Relaxed surfaces of O5Ca2Fe2 (R-3m)

Miller indices refer to the conventional cell with roughly a = 3.4 Å, c = 34.4 Å. A slab's termination, or an adsorbate's site, needn't be the most stable one. Unless it was free, the lattice is the bulk crystal's, which may come from another functional.

A (01-15) slab (16 Ca, 16 Fe and 40 O atoms), relaxed in r2SCAN+U:
72
Lattice="6.8038 0 0 -1.6926 12.4594 0 0 0 24.7336" pbc="T T F"
O 1.703 2.044 7.531
O 5.105 2.044 7.531
O 0.012 4.592 7.786
O 3.414 4.592 7.786
Ca 0.003 0.574 7.877
Ca 3.405 0.574 7.877
Fe 1.7 3.704 8.187
Fe 5.101 3.704 8.187
O 0.016 11.336 8.277
O 3.418 11.336 8.277
Ca 1.718 9.751 8.556
Ca 5.119 9.751 8.556
Fe 0.005 6.332 8.656
Fe 3.407 6.332 8.656
O 0.011 8.141 8.697
O 3.413 8.141 8.696
O 1.69 5.882 9.423
O 5.092 5.882 9.423
O 0.012 0.885 10.147
O 3.414 0.885 10.147
O 1.734 3.315 10.231
O 5.136 3.315 10.231
Ca 0.02 11.824 10.574
Ca 3.422 11.824 10.574
Fe 0.016 2.555 10.86
Fe 3.418 2.555 10.86
O 1.727 10.096 10.924
O 5.129 10.096 10.924
Fe 1.732 5.316 11.277
Fe 5.134 5.316 11.278
Ca 0.032 8.503 11.345
Ca 3.434 8.503 11.345
O 0.01 4.596 11.927
O 3.412 4.596 11.927
O 1.736 7.035 11.896
O 5.138 7.035 11.896
O 0.045 2.095 12.807
O 3.447 2.095 12.807
O 0.029 12.116 12.838
O 3.431 12.116 12.838
Ca 1.732 10.648 13.389
Ca 5.134 10.648 13.389
Fe 1.725 1.376 13.456
Fe 5.127 1.376 13.456
O 0.037 9.055 13.809
O 3.439 9.055 13.809
Fe 0.039 4.136 13.874
Fe 3.441 4.137 13.874
Ca 1.744 7.327 14.16
Ca 5.146 7.327 14.16
O 1.723 3.377 14.503
O 5.125 3.377 14.503
O 0.043 5.806 14.587
O 3.445 5.806 14.587
O 1.767 0.81 15.311
O 5.169 0.81 15.311
O 1.753 11.01 16.037
O 5.155 11.01 16.037
Fe 0.051 0.36 16.077
Fe 3.452 0.36 16.077
Ca 0.047 9.4 16.177
Ca 3.449 9.4 16.177
Fe 1.757 2.988 16.546
Fe 5.159 2.988 16.546
O 1.749 7.815 16.456
O 5.15 7.815 16.456
O 0.043 2.1 16.948
O 3.445 2.1 16.948
Ca 0.052 6.118 16.857
Ca 3.454 6.118 16.857
O 1.754 4.648 17.203
O 5.156 4.648 17.203

A (0001) slab (4 Ca, 4 Fe and 10 O atoms), relaxed in r2SCAN+U:
18
Lattice="3.3926 0 0 0 5.8977 0 0 0 24.6657" pbc="T T F"
O 0 0.052 7.466
O 1.696 3.001 7.466
Fe 1.696 1.067 7.907
Fe 0 4.016 7.907
O 1.696 1.062 9.709
O 0 4.011 9.709
Ca 0 2.049 10.946
Ca 1.696 4.998 10.946
O 0 0.083 12.333
O 1.696 3.032 12.333
Ca 1.696 1.065 13.72
Ca 0 4.014 13.72
O 0 2.052 14.956
O 1.696 5.001 14.956
Fe 0 2.047 16.759
Fe 1.696 4.996 16.759
O 0 0.114 17.199
O 1.696 3.063 17.199

A (11-20) slab (16 Ca, 16 Fe and 40 O atoms), relaxed in r2SCAN+U:
72
Lattice="5.8977 0 0 1.9935 11.4608 0 0 0 26.894" pbc="T T F"
O 5.231 2.849 7.356
O 2.665 8.609 7.358
Ca 1.168 1.43 7.495
Ca 6.727 10.029 7.496
O 4.944 11.46 7.601
Fe 4.824 4.532 7.75
O 2.938 4.91 7.683
O 4.96 6.549 7.68
Fe 3.074 6.927 7.751
O 0.002 -0.001 8.927
Ca 4.014 1.42 9.038
Ca 3.88 10.04 9.039
O 2.026 2.604 9.159
O 5.868 8.855 9.159
Fe 1.958 4.431 9.273
Fe 5.936 7.029 9.272
O 5.951 4.806 9.385
O 1.943 6.653 9.384
O 2.95 0 10.864
Ca 1.033 1.374 10.873
O 4.938 2.573 10.865
O 2.955 8.887 10.866
Ca 6.86 10.086 10.874
Fe 4.909 4.381 10.989
O 3.001 4.783 10.966
O 4.892 6.677 10.964
Fe 2.984 7.079 10.989
O 0 0 12.558
Ca 3.939 1.369 12.57
O 1.958 2.593 12.596
Fe 1.967 4.402 12.605
O 5.941 4.801 12.628
O 1.95 6.66 12.628
Fe 5.924 7.059 12.605
O 5.934 8.868 12.596
Ca 3.952 10.092 12.57
O 2.948 0 14.336
Ca 0.99 1.369 14.324
O 4.906 2.593 14.298
Fe 4.916 4.402 14.289
O 2.992 4.801 14.266
O 4.899 6.66 14.266
Fe 2.975 7.059 14.289
O 2.985 8.868 14.298
Ca 6.901 10.092 14.324
Fe 1.959 4.382 15.905
O 5.948 4.784 15.93
O 1.942 6.678 15.928
Fe 5.931 7.08 15.905
O 5.897 0 16.03
Ca 3.98 1.375 16.02
O 1.988 2.574 16.028
O 5.902 8.888 16.029
Ca 3.909 10.086 16.021
O 2.999 4.808 17.51
O 4.889 6.655 17.509
Fe 4.904 4.432 17.622
Fe 2.984 7.03 17.621
O 4.972 2.606 17.735
O 2.916 8.857 17.735
Ca 1.062 1.421 17.855
Ca 6.826 10.041 17.856
O 2.947 0.001 17.967
Fe 1.868 4.534 19.143
Fe 6.016 6.928 19.144
O 5.88 4.912 19.214
O 2.004 6.551 19.211
O 5.896 0.001 19.293
Ca 4.113 1.432 19.398
Ca 3.774 10.031 19.399
O 2.277 2.851 19.536
O 5.609 8.611 19.538

A (11-26) slab (16 Ca, 16 Fe and 40 O atoms), relaxed in r2SCAN+U:
72
Lattice="5.8977 0 0 1.9935 11.9524 0 0 0 28.8715" pbc="T T F"
Ca 2.645 11.905 7.654
O 4.869 1.303 7.783
Fe 4.662 2.859 8.65
O 2.795 3.266 8.659
O 1.779 10.316 8.755
O 4.879 4.773 9.121
O 1.88 0.607 9.343
Fe 3.002 5.154 9.34
Ca 5.868 11.465 9.319
O 2.719 6.883 9.469
Ca 6.89 8.37 9.835
Fe 1.852 2.326 10.047
O 5.853 2.614 10.222
O 4.995 9.655 10.427
Ca 2.972 10.848 10.741
O 1.865 4.404 10.818
Fe 5.879 4.861 10.78
O 5.877 6.637 11.131
O 4.908 0.108 11.196
Ca 3.916 7.781 11.407
Fe 4.867 1.835 11.729
O 2.936 2.162 11.736
O 1.981 9.055 11.894
O 4.863 3.968 12.299
Ca 5.913 10.368 12.439
Fe 2.951 4.369 12.458
O 3.928 11.557 12.745
O 2.985 6.132 12.838
Ca 6.881 7.279 13.149
Fe 1.951 1.335 13.248
O 5.935 1.734 13.395
O 4.942 8.582 13.629
O 1.953 3.49 13.918
Fe 5.918 3.873 13.992
Ca 2.981 9.87 14.038
O 6.915 11.07 14.413
O 5.919 5.613 14.459
Ca 3.955 6.813 14.834
Fe 4.922 0.858 14.879
O 2.989 1.24 14.953
O 1.994 8.1 15.242
O 4.905 2.996 15.476
Fe 2.991 3.395 15.624
Ca 5.953 9.404 15.722
O 3.951 10.55 16.033
O 3.008 5.125 16.126
Fe 1.992 0.361 16.414
Ca 6.921 6.314 16.433
O 5.977 0.762 16.572
O 4.955 7.627 16.977
O 2.006 2.568 17.135
Fe 5.973 2.896 17.143
Ca 3.019 8.902 17.464
O 5.932 4.622 17.675
O 6.957 10.046 17.74
O 3.078 0.327 18.053
Ca 3.964 5.835 18.13
Fe 6.954 11.822 18.092
O 1.941 7.028 18.444
O 4.987 2.116 18.649
Fe 3.09 2.405 18.825
Ca 5.943 8.312 19.037
O 4.217 9.8 19.402
O 3.062 4.123 19.528
Fe 3.933 11.528 19.532
Ca 1.068 5.218 19.552
O 2.057 11.91 19.751
O 5.157 6.366 20.116
O 2.148 1.465 20.212
Fe 6.178 1.872 20.222
O 5.971 3.428 21.089
Ca 4.291 4.778 21.217
